Relaxed structures: CuAlGaS3Br

Shear strain was applied to CuAlGaS3Br between [001] and [010]. The strain is the decrease of the right angle between them, in hundredths of a radian. Indices refer to the conventional cell of the ordered crystal (Cm). Only the atoms relaxed in the strained cells.

CuAlGaS3Br (Cm), +1.5% shear strain between [001] and [010], relaxed in r2SCAN:
7
Lattice="0.9663 -1.8395 6.1526 0.9942 1.8542 6.1526 -6.6445 -0.0495 0.0093" pbc="T T T"
S -4.487 -0.017 0.537
S -2.368 -0.006 3.625
Ga -2.405 -0.013 5.976
Cu 0.97 1.844 6.167
S -0.229 0.002 6.759
Al -0.268 -0.006 9.014
Br -4.728 -0.057 9.743

CuAlGaS3Br (Cm), +1.5% shear strain between [001] and [010], relaxed in PBEsol:
7
Lattice="0.9647 -1.8311 6.0937 0.9923 1.8457 6.0937 -6.5768 -0.0493 0.0004" pbc="T T T"
S -4.457 -0.018 0.575
S -2.376 -0.006 3.575
Ga -2.38 -0.014 5.921
Cu 0.967 1.835 6.083
S -0.195 0.003 6.668
Al -0.247 -0.006 8.924
Br -4.634 -0.055 9.646

CuAlGaS3Br (Cm), +3% shear strain between [001] and [010], relaxed in r2SCAN:
7
Lattice="0.9524 -1.8321 6.1527 1.0081 1.8616 6.1526 -6.6445 -0.0991 0.0093" pbc="T T T"
S -4.487 -0.034 0.536
S -2.367 -0.012 3.625
Ga -2.405 -0.027 5.976
Cu 0.984 1.84 6.166
S -0.229 0.004 6.76
Al -0.268 -0.012 9.014
Br -4.728 -0.113 9.743

CuAlGaS3Br (Cm), +3% shear strain between [001] and [010], relaxed in PBEsol:
7
Lattice="0.9509 -1.8237 6.0937 1.006 1.8531 6.0937 -6.5768 -0.0986 0.0004" pbc="T T T"
S -4.457 -0.035 0.575
S -2.376 -0.012 3.575
Ga -2.38 -0.029 5.92
Cu 0.981 1.833 6.083
S -0.194 0.006 6.668
Al -0.247 -0.013 8.924
Br -4.634 -0.111 9.647

CuAlGaS3Br (Cm), +4.5% shear strain between [001] and [010], relaxed in r2SCAN:
7
Lattice="0.9384 -1.8247 6.1527 1.022 1.869 6.1526 -6.6445 -0.1487 0.0093" pbc="T T T"
S -4.488 -0.05 0.535
S -2.366 -0.018 3.625
Ga -2.405 -0.04 5.976
Cu 0.997 1.836 6.165
S -0.229 0.006 6.761
Al -0.268 -0.018 9.014
Br -4.729 -0.17 9.745

CuAlGaS3Br (Cm), +4.5% shear strain between [001] and [010], relaxed in PBEsol:
7
Lattice="0.9371 -1.8164 6.0937 1.0198 1.8604 6.0937 -6.5768 -0.148 0.0004" pbc="T T T"
S -4.457 -0.053 0.574
S -2.375 -0.019 3.575
Ga -2.379 -0.043 5.92
Cu 0.994 1.83 6.082
S -0.194 0.01 6.669
Al -0.247 -0.019 8.924
Br -4.635 -0.167 9.648
